Relaxed structures from a DFT study of self-trapped holes (a peroxide at charge +2) in amorphous In-Ga oxide (In:Ga = 1:5)

They can include metastable forms and reference structures, such as a clean host or a free molecule. Learned potentials proposed many of the starting structures, and made any amorphous part.

A periodic cell (Ga60In12O108, charge +2), relaxed in r2SCAN:
180
Lattice="12.9709 0 0 0 12.9709 0 0 0 12.9709" pbc="T T T"
O 8.426 0.232 0.024
O 5.864 1.731 0.037
O 7.519 8.197 0.138
O 5.867 10.929 0.079
Ga 0.199 3.12 0.192
O 9.179 10.621 0.212
Ga 6.55 12.799 0.156
Ga 3.988 1.238 0.35
Ga 11.89 7.852 0.304
O 6.257 5.229 0.355
O 12.87 6.299 0.384
O 2.451 7.57 0.409
O 12.816 9.428 0.38
Ga 9.099 1.913 0.534
Ga 4.694 6.235 0.568
O 0.025 11.934 0.584
O 10.548 4.747 0.729
Ga 1.112 0.416 0.788
O 1.543 4.254 0.871
O 2.842 12.922 0.854
O 8.044 3.352 1.011
O 11.685 3.984 1.331
In 5.94 3.396 1.437
O 0.178 1.849 1.645
Ga 5.025 10.967 1.715
O 3.898 2.4 1.839
O 5.496 12.776 1.8
O 11.163 7.429 1.969
Ga 0.008 10.564 1.974
Ga 9.547 10.669 1.996
Ga 12.097 5.77 2.078
O 5.032 7.454 2.056
O 9.875 1.8 2.242
Ga 2.808 3.858 2.203
O 4.31 5.008 2.153
In 8.958 4.71 2.287
In 2.799 8.269 2.344
In 7.054 8.251 2.261
O 3.476 10.247 2.429
O 8.384 6.652 2.614
Ga 11.66 2.047 2.665
O 11.256 10.755 2.67
O 6.295 10.165 2.815
O 0.944 9.158 2.916
O 8.95 9.183 2.882
O 8.69 12.036 2.968
O 0.966 11.815 3.076
O 6.276 2.443 3.248
O 0.513 6.276 3.162
In 4.888 0.94 3.472
O 10.72 5.331 3.462
Ga 9.883 7.57 3.459
O 11.466 0.45 3.617
Ga 4.811 6.328 3.623
Ga 9.616 0.473 3.791
Ga 2.534 11.122 3.792
O 2.144 4.024 3.945
O 3.09 6.947 3.905
Ga 12.965 7.931 3.908
Ga 7.252 11.264 3.918
O 7.901 4.479 4.084
O 12.154 3.016 4.154
O 3.563 12.533 4.319
Ga 0.106 12.914 4.302
O 11.323 8.422 4.431
O 1.311 1.289 4.462
O 6.333 7.437 4.472
Ga 1.704 5.817 4.622
Ga 7.265 2.907 4.684
In 10.848 10.428 4.72
O 6.355 12.702 4.685
O 8.722 1.702 4.853
Ga 11.338 4.448 4.939
Ga 7.575 6.096 4.929
O 3.947 2.103 5.034
Ga 0.885 2.994 5.05
O 5.128 5.15 5.031
O 9.175 7.036 5.203
O 0.839 7.304 5.45
O 7.81 10.27 5.355
Ga 3.93 3.834 5.54
O 2.17 10.355 5.454
O 12.344 11.73 5.54
O 9.708 12.335 5.577
Ga 2.845 0.718 5.654
O 0.078 4.807 5.666
O 2.665 5.201 6.192
In 6.631 8.807 6.274
Ga 5.706 12.165 6.337
Ga 8.06 0.938 6.416
O 6.687 2.27 6.352
O 5.193 10.385 6.389
O 10.384 4.247 6.533
O 10.213 9.829 6.583
O 1.553 12.822 6.622
O 7.801 5.478 6.674
O 1.615 2.627 6.791
O 3.267 8.228 6.85
Ga 1.434 8.33 6.838
Ga 3.477 10.071 6.79
Ga 0.798 11.141 6.846
Ga 9.59 6.086 6.86
O 12.935 9.436 6.905
Ga 8.701 10.952 6.933
Ga 11.101 12.636 6.869
O 4.226 0.035 7
O 11.659 1.464 6.977
In 4.231 6.363 7.033
O 11.342 6.802 6.993
Ga 12.888 5.841 7.229
Ga 11.333 8.612 7.341
O 7.333 12.432 7.258
O 4.441 3.822 7.395
Ga 10.483 2.726 7.615
O 5.921 7.365 7.577
O 9.015 1.553 7.881
Ga 5.897 2.866 7.945
In 0.595 1.096 7.987
O 7.718 9.725 7.956
O 2.167 10.399 8.072
O 12.515 12.048 8.076
In 2.352 4.058 8.173
O 0.91 7.139 8.171
O 9.864 11.921 8.217
O 0.164 4.591 8.571
In 7.209 6.089 8.614
O 9.204 6.7 8.64
Ga 3.977 0.206 8.832
O 7.166 3.935 8.809
O 3.367 5.822 8.899
O 5.247 1.563 9.139
O 2.324 0.857 9.25
O 11.144 8.831 9.18
Ga 8.831 0.202 9.343
O 10.348 3.108 9.463
In 11.535 10.905 9.464
Ga 2.109 6.94 9.576
Ga 7.66 10.023 9.724
O 4.011 11.536 9.685
O 12.911 1.747 9.846
Ga 8.489 3.154 9.819
Ga 2.417 10.46 9.982
Ga 10.153 7.493 10.096
O 2.277 3.593 10.206
O 7.764 1.546 10.322
Ga 12.739 5.101 10.298
O 2.63 8.526 10.273
O 8.285 11.637 10.398
O 0.64 10.806 10.505
O 10.298 0.332 10.553
O 11.024 5.811 10.6
O 6.689 6.46 10.619
O 8.582 8.663 10.632
O 6.063 9.64 10.586
Ga 1.753 1.836 10.701
Ga 11.304 1.889 10.686
Ga 5.932 1.673 10.922
O 5.606 3.625 11.034
O 1.133 6.163 10.96
Ga 3.768 3.844 11.287
O 8.585 4.378 11.252
Ga 4.998 11.083 11.304
O 5.7 12.836 11.417
Ga 6.473 8.077 11.546
O 11.047 10.978 11.457
O 12.343 3.828 11.602
Ga 6.841 4.918 11.619
O 3.514 2.01 11.712
Ga 10.433 4.407 11.785
Ga 9.489 12.028 11.831
O 3.31 10.382 11.856
Ga 3.283 8.566 12.01
O 10.543 7.956 12.052
Ga 12.778 10.811 12.116
O 10.347 2.476 12.232
O 0.858 1.579 12.286
O 4.855 7.698 12.323
O 3.472 5.291 12.381
Ga 9.054 8.934 12.435
Ga 1.651 5.917 12.781

A periodic cell (Ga60In12O108, charge +2), relaxed in HSE06:
180
Lattice="12.9709 0 0 0 12.9709 0 0 0 12.9709" pbc="T T T"
O 8.415 0.239 0.022
O 5.853 1.74 0.034
O 7.522 8.207 0.128
O 5.859 10.955 0.08
Ga 0.187 3.129 0.195
O 9.209 10.627 0.211
Ga 6.538 12.815 0.154
O 6.247 5.194 0.336
Ga 11.876 7.847 0.307
Ga 3.977 1.256 0.352
O 12.875 6.313 0.397
O 2.464 7.572 0.41
O 12.781 9.432 0.391
Ga 9.108 1.91 0.549
Ga 4.7 6.218 0.57
O 0.044 11.925 0.586
O 10.544 4.723 0.726
Ga 1.102 0.427 0.764
O 2.829 12.945 0.843
O 1.537 4.256 0.872
O 8.055 3.337 1.065
O 11.67 4.005 1.314
In 5.948 3.382 1.44
O 0.161 1.845 1.632
Ga 5.034 10.978 1.72
O 3.9 2.411 1.839
O 5.486 12.787 1.802
O 11.132 7.399 1.955
Ga 0.003 10.564 1.979
Ga 9.552 10.67 2
O 4.312 5.01 2.149
Ga 12.094 5.768 2.084
O 5.052 7.441 2.053
O 9.898 1.758 2.241
Ga 2.811 3.867 2.2
In 7.055 8.249 2.247
In 8.963 4.723 2.298
In 2.806 8.278 2.334
O 3.492 10.244 2.443
O 8.366 6.647 2.634
Ga 11.669 2.034 2.681
O 11.255 10.765 2.684
O 8.943 9.171 2.845
O 6.306 10.161 2.799
O 0.951 9.15 2.899
O 8.691 12.023 2.977
O 0.963 11.797 3.094
O 0.496 6.276 3.174
O 6.25 2.453 3.262
Ga 9.881 7.589 3.448
In 4.883 0.94 3.479
O 10.724 5.298 3.454
O 11.475 0.452 3.646
Ga 4.812 6.332 3.623
Ga 9.624 0.449 3.801
Ga 2.539 11.121 3.795
O 2.138 4.029 3.939
O 3.086 6.947 3.874
Ga 0.009 7.935 3.908
Ga 7.253 11.25 3.919
O 7.91 4.471 4.093
O 12.167 3.011 4.161
O 3.552 12.544 4.311
Ga 0.117 12.91 4.308
O 11.335 8.447 4.391
O 1.309 1.283 4.494
O 6.339 7.434 4.489
Ga 1.707 5.821 4.617
Ga 7.269 2.901 4.676
In 10.899 10.441 4.739
O 6.327 12.673 4.671
O 8.698 1.664 4.852
Ga 11.348 4.442 4.937
Ga 7.601 6.106 4.912
O 3.936 2.105 5.044
O 5.109 5.157 5.028
Ga 0.896 2.998 5.055
O 9.21 7.021 5.181
O 0.851 7.313 5.441
O 7.793 10.257 5.358
Ga 3.93 3.837 5.544
O 2.18 10.367 5.462
O 12.373 11.738 5.559
O 9.745 12.296 5.565
Ga 2.85 0.708 5.66
O 0.077 4.817 5.668
O 2.665 5.203 6.186
In 6.618 8.806 6.285
Ga 5.708 12.15 6.333
Ga 8.04 0.959 6.435
O 6.689 2.291 6.356
O 5.19 10.376 6.407
O 10.398 4.244 6.533
O 10.217 9.813 6.572
O 7.822 5.509 6.667
O 1.575 12.826 6.66
O 1.592 2.646 6.808
O 3.262 8.221 6.836
Ga 1.433 8.329 6.837
Ga 3.475 10.06 6.793
Ga 9.604 6.094 6.854
O 12.942 9.441 6.904
Ga 8.712 10.942 6.917
Ga 0.814 11.146 6.864
Ga 11.107 12.63 6.88
O 4.238 0.025 7.003
O 11.658 1.454 6.999
In 4.22 6.363 7.038
O 11.349 6.812 6.996
Ga 12.885 5.841 7.231
O 7.342 12.429 7.229
Ga 11.343 8.617 7.349
O 4.433 3.831 7.396
Ga 10.488 2.725 7.617
O 5.918 7.347 7.568
O 9.022 1.55 7.878
In 0.597 1.101 7.994
Ga 5.886 2.879 7.95
O 7.715 9.734 7.953
O 2.174 10.382 8.08
O 12.519 12.04 8.087
In 2.345 4.066 8.17
O 0.904 7.144 8.166
O 9.869 11.916 8.212
O 0.163 4.613 8.583
In 7.224 6.098 8.601
O 9.212 6.71 8.637
Ga 3.965 0.205 8.828
O 7.166 3.947 8.8
O 3.342 5.829 8.884
O 5.234 1.567 9.129
O 11.151 8.836 9.183
Ga 8.841 0.2 9.339
O 2.319 0.861 9.258
O 10.336 3.107 9.459
In 11.555 10.896 9.469
Ga 2.089 6.936 9.578
Ga 7.664 10.027 9.72
O 3.999 11.543 9.695
O 12.903 1.75 9.843
Ga 8.481 3.152 9.814
Ga 2.421 10.447 9.992
Ga 10.152 7.5 10.097
O 2.287 3.59 10.189
O 7.749 1.546 10.292
Ga 12.721 5.107 10.306
O 2.629 8.511 10.278
O 8.291 11.639 10.39
O 0.645 10.783 10.521
O 10.281 0.35 10.559
O 11.008 5.813 10.612
O 6.707 6.461 10.607
O 8.588 8.673 10.628
O 6.075 9.646 10.594
Ga 1.747 1.848 10.698
Ga 11.298 1.896 10.684
Ga 5.927 1.671 10.906
O 5.594 3.622 11.014
O 1.124 6.157 10.965
Ga 3.761 3.844 11.287
O 8.57 4.357 11.258
Ga 4.999 11.088 11.303
O 11.058 11.015 11.444
O 5.691 12.846 11.418
Ga 6.477 8.073 11.54
O 12.328 3.83 11.602
Ga 6.827 4.912 11.597
O 3.495 2.027 11.723
Ga 10.418 4.4 11.787
O 3.327 10.359 11.849
Ga 9.483 12.038 11.827
O 10.543 7.973 12.046
Ga 3.3 8.548 12.002
Ga 12.771 10.806 12.124
O 10.34 2.474 12.232
O 0.844 1.595 12.278
O 4.865 7.674 12.315
O 3.465 5.288 12.383
Ga 9.053 8.946 12.429
Ga 1.65 5.922 12.786

A periodic cell (Ga60In12O108, charge +1, net moment 1 μB), relaxed in r2SCAN:
180
Lattice="12.9709 0 0 0 12.9709 0 0 0 12.9709" pbc="T T T"
O 8.412 0.247 0.033
O 5.847 1.744 0.043
O 7.516 8.229 0.136
O 5.848 10.945 0.081
O 9.201 10.651 0.22
Ga 6.543 12.813 0.165
Ga 0.208 3.093 0.277
O 12.858 6.25 0.34
Ga 11.899 7.814 0.329
O 12.807 9.404 0.349
Ga 3.985 1.243 0.356
O 6.255 5.249 0.359
O 2.429 7.572 0.387
Ga 9.081 1.928 0.561
Ga 4.688 6.245 0.559
O 0.044 11.899 0.567
O 10.342 5.196 0.687
Ga 1.145 0.372 0.789
O 1.616 4.224 0.81
O 2.878 12.867 0.784
O 8.011 3.345 1.036
In 5.924 3.406 1.455
O 11.856 3.752 1.498
Ga 5.012 10.978 1.721
O 0.341 1.749 1.766
O 5.506 12.778 1.818
O 3.883 2.362 1.873
Ga 0.018 10.536 1.949
Ga 11.991 5.6 1.97
Ga 9.565 10.689 2.008
O 4.311 4.978 2.139
O 5.021 7.446 2.055
O 11.307 7.464 2.085
O 9.885 1.786 2.241
Ga 2.795 3.831 2.208
In 8.941 4.748 2.249
In 2.768 8.26 2.33
In 7.037 8.266 2.256
O 3.472 10.233 2.44
Ga 11.707 2.108 2.626
O 8.364 6.687 2.66
O 11.277 10.739 2.675
O 8.941 9.193 2.847
O 6.287 10.176 2.821
O 0.899 9.103 2.863
O 8.7 12.047 2.976
O 0.445 6.118 3.079
O 0.986 11.783 3.059
O 6.268 2.437 3.259
In 4.884 0.938 3.491
O 10.67 5.303 3.475
Ga 9.852 7.603 3.499
O 11.48 0.45 3.551
Ga 4.787 6.319 3.614
Ga 12.807 7.81 3.67
Ga 9.639 0.505 3.76
O 3.049 6.9 3.849
Ga 2.543 11.111 3.807
Ga 7.264 11.269 3.918
O 2.143 3.983 3.958
O 7.854 4.497 4.053
O 12.123 2.936 4.248
Ga 0.109 12.924 4.232
O 3.57 12.518 4.339
O 1.326 1.257 4.527
O 6.298 7.442 4.481
O 11.291 8.425 4.472
Ga 1.631 5.794 4.568
Ga 7.269 2.916 4.681
In 10.929 10.445 4.746
O 6.351 12.693 4.69
O 8.723 1.702 4.852
Ga 11.322 4.425 4.931
Ga 7.554 6.104 4.918
O 5.088 5.153 5.03
O 3.95 2.093 5.059
Ga 0.864 2.966 5.083
O 9.127 7.075 5.237
O 0.759 7.313 5.276
O 7.82 10.27 5.356
Ga 3.874 3.837 5.522
O 2.169 10.342 5.462
O 12.398 11.774 5.537
O 9.744 12.334 5.578
Ga 2.857 0.702 5.684
O 0.056 4.8 5.672
O 2.623 5.212 6.17
In 6.646 8.808 6.279
Ga 5.715 12.155 6.348
Ga 8.064 0.95 6.42
O 6.697 2.284 6.356
O 5.192 10.377 6.413
O 10.368 4.253 6.538
Ga 1.404 8.296 6.642
O 10.25 9.865 6.609
O 7.773 5.473 6.666
O 1.622 12.815 6.72
O 1.604 2.637 6.821
O 3.238 8.208 6.765
Ga 3.476 10.043 6.809
Ga 9.563 6.087 6.865
O 12.95 9.443 6.884
Ga 8.723 10.97 6.928
Ga 0.823 11.149 6.862
Ga 11.12 12.655 6.872
O 4.264 0.06 7.021
O 11.675 1.477 7.003
In 4.216 6.355 6.996
O 11.318 6.796 6.998
Ga 12.848 5.812 7.237
O 7.35 12.432 7.244
Ga 11.355 8.606 7.328
O 4.423 3.836 7.382
Ga 10.49 2.736 7.627
O 5.895 7.377 7.574
O 9.027 1.555 7.879
Ga 5.883 2.883 7.938
In 0.603 1.098 8.024
O 7.739 9.741 7.96
O 0.921 7.138 8.054
O 2.192 10.416 8.085
O 12.523 12.045 8.076
In 2.335 4.083 8.176
O 9.882 11.948 8.237
O 0.136 4.596 8.595
In 7.181 6.096 8.611
O 9.176 6.708 8.642
Ga 3.968 0.224 8.846
O 7.15 3.948 8.815
O 3.347 5.847 8.873
O 5.237 1.589 9.151
O 11.161 8.811 9.175
O 2.32 0.861 9.307
Ga 8.878 0.245 9.367
In 11.535 10.888 9.444
O 10.341 3.136 9.456
Ga 2.062 6.962 9.514
Ga 7.685 10.053 9.728
O 4.021 11.552 9.693
Ga 8.496 3.204 9.839
O 12.9 1.791 9.859
Ga 2.421 10.465 9.978
Ga 10.147 7.492 10.098
O 2.269 3.607 10.206
O 2.619 8.522 10.247
O 7.775 1.583 10.323
Ga 12.702 5.088 10.329
O 8.305 11.671 10.402
O 0.635 10.793 10.489
O 10.31 0.409 10.614
O 11.002 5.829 10.613
O 6.655 6.489 10.614
O 8.607 8.69 10.637
O 6.084 9.67 10.587
Ga 1.717 1.863 10.735
Ga 11.311 2.003 10.746
Ga 5.956 1.69 10.919
O 1.115 6.176 10.922
O 5.592 3.634 11.046
O 8.559 4.439 11.242
Ga 3.754 3.855 11.292
Ga 4.994 11.099 11.305
O 11.041 10.991 11.433
O 5.707 12.855 11.418
Ga 6.467 8.104 11.549
O 12.309 3.823 11.643
Ga 6.821 4.944 11.617
O 3.453 2.053 11.763
O 3.306 10.371 11.835
Ga 9.503 12.062 11.84
Ga 10.386 4.517 11.92
Ga 3.267 8.554 11.986
O 10.537 7.957 12.098
Ga 12.767 10.791 12.096
O 0.791 1.557 12.309
O 10.276 2.574 12.263
O 3.482 5.342 12.337
O 4.856 7.736 12.34
Ga 9.062 8.96 12.447
Ga 1.646 5.911 12.75

A periodic cell (Ga60In12O108, charge +1, net moment 1 μB), relaxed in HSE06:
180
Lattice="12.9709 0 0 0 12.9709 0 0 0 12.9709" pbc="T T T"
O 8.4 0.253 0.029
O 5.834 1.75 0.043
O 7.516 8.239 0.126
O 5.837 10.967 0.082
O 9.224 10.654 0.218
Ga 6.529 12.827 0.166
Ga 0.194 3.101 0.285
O 6.245 5.213 0.339
Ga 11.885 7.809 0.336
Ga 3.971 1.261 0.356
O 12.861 6.26 0.353
O 2.442 7.572 0.391
O 12.769 9.408 0.36
Ga 9.088 1.924 0.571
Ga 4.696 6.227 0.562
O 0.064 11.889 0.568
O 10.335 5.169 0.68
Ga 1.134 0.383 0.768
O 1.606 4.229 0.822
O 2.866 12.89 0.774
O 8.023 3.332 1.088
In 5.931 3.393 1.457
O 11.829 3.764 1.486
O 0.317 1.743 1.748
Ga 5.022 10.982 1.729
O 5.502 12.782 1.825
O 3.883 2.371 1.873
Ga 12.001 5.593 1.983
Ga 0.01 10.538 1.954
Ga 9.569 10.688 2.011
O 4.319 4.977 2.138
O 5.046 7.43 2.052
O 11.293 7.438 2.083
O 9.904 1.744 2.234
Ga 2.801 3.841 2.207
In 7.045 8.259 2.244
In 8.947 4.75 2.269
In 2.771 8.268 2.324
O 3.488 10.228 2.457
Ga 11.708 2.112 2.632
O 8.361 6.681 2.663
O 11.274 10.753 2.688
O 0.901 9.094 2.841
O 8.942 9.178 2.814
O 6.302 10.167 2.805
O 8.701 12.032 2.987
O 0.438 6.12 3.093
O 0.979 11.766 3.08
O 6.241 2.447 3.271
In 4.878 0.939 3.493
O 10.674 5.273 3.471
Ga 9.857 7.613 3.487
O 11.487 0.468 3.585
Ga 4.792 6.323 3.614
Ga 12.818 7.813 3.673
Ga 9.648 0.484 3.765
O 3.051 6.902 3.822
Ga 2.545 11.112 3.81
Ga 7.262 11.257 3.92
O 2.145 3.99 3.957
O 7.857 4.491 4.065
O 12.142 2.946 4.247
Ga 0.115 12.925 4.239
O 3.558 12.529 4.329
O 11.3 8.446 4.443
O 1.325 1.255 4.547
O 6.309 7.437 4.497
Ga 1.639 5.801 4.569
Ga 7.27 2.908 4.674
O 6.324 12.667 4.679
O 8.7 1.668 4.846
In 10.965 10.453 4.762
Ga 11.334 4.424 4.934
Ga 7.576 6.11 4.913
O 5.072 5.162 5.031
O 3.94 2.095 5.067
Ga 0.877 2.972 5.082
O 9.164 7.05 5.215
O 0.777 7.327 5.268
O 7.803 10.257 5.359
Ga 3.875 3.841 5.524
O 2.177 10.354 5.47
O 12.415 11.779 5.551
O 9.771 12.303 5.57
Ga 2.859 0.695 5.685
O 0.057 4.816 5.675
O 2.625 5.215 6.167
In 6.628 8.81 6.288
Ga 5.715 12.143 6.345
Ga 8.049 0.964 6.432
O 6.7 2.3 6.36
O 5.186 10.371 6.427
O 10.384 4.252 6.542
Ga 1.401 8.296 6.647
O 10.25 9.849 6.6
O 7.795 5.5 6.667
O 1.631 12.824 6.741
O 1.579 2.656 6.833
O 3.233 8.207 6.76
Ga 3.471 10.037 6.812
Ga 9.578 6.095 6.862
O 12.956 9.448 6.889
Ga 8.73 10.96 6.915
Ga 0.834 11.155 6.876
Ga 11.123 12.648 6.88
O 4.267 0.045 7.022
O 11.671 1.466 7.022
In 4.205 6.359 6.999
O 11.325 6.808 7.007
Ga 12.847 5.814 7.242
O 7.355 12.428 7.219
Ga 11.363 8.614 7.34
O 4.415 3.84 7.381
Ga 10.492 2.734 7.627
O 5.896 7.358 7.562
O 9.032 1.55 7.874
Ga 5.873 2.893 7.94
In 0.601 1.104 8.026
O 7.732 9.75 7.957
O 0.917 7.143 8.053
O 2.198 10.411 8.092
O 12.524 12.04 8.085
In 2.331 4.088 8.172
O 9.885 11.941 8.233
O 0.14 4.618 8.608
In 7.196 6.105 8.601
O 9.183 6.719 8.641
Ga 3.954 0.223 8.842
O 7.146 3.958 8.807
O 3.327 5.853 8.859
O 5.225 1.589 9.14
O 11.165 8.822 9.182
O 2.312 0.87 9.308
Ga 8.884 0.241 9.36
O 10.328 3.131 9.452
Ga 2.046 6.957 9.518
In 11.549 10.887 9.452
Ga 7.686 10.055 9.724
O 4.005 11.561 9.706
Ga 8.485 3.198 9.83
O 12.892 1.79 9.855
Ga 2.421 10.454 9.988
Ga 10.147 7.5 10.101
O 2.28 3.605 10.189
O 7.76 1.579 10.294
Ga 12.691 5.095 10.339
O 2.615 8.508 10.253
O 8.307 11.672 10.395
O 0.637 10.774 10.505
O 10.293 0.418 10.614
O 10.991 5.831 10.62
O 6.674 6.49 10.604
O 8.615 8.701 10.634
O 6.093 9.674 10.595
Ga 1.709 1.875 10.731
Ga 11.303 2 10.74
Ga 5.949 1.686 10.902
O 1.111 6.17 10.93
O 5.582 3.628 11.028
O 8.545 4.416 11.243
Ga 3.748 3.856 11.29
Ga 4.993 11.104 11.306
O 11.049 11.024 11.424
O 5.7 12.863 11.42
Ga 6.468 8.099 11.544
O 12.297 3.825 11.641
Ga 6.808 4.935 11.595
O 3.438 2.067 11.768
O 3.32 10.349 11.828
Ga 9.493 12.069 11.836
Ga 10.377 4.499 11.906
Ga 3.28 8.536 11.98
O 10.53 7.962 12.101
Ga 12.759 10.786 12.104
O 0.783 1.576 12.302
O 10.268 2.566 12.257
O 3.476 5.333 12.346
O 4.861 7.709 12.33
Ga 9.061 8.969 12.442
Ga 1.645 5.912 12.759
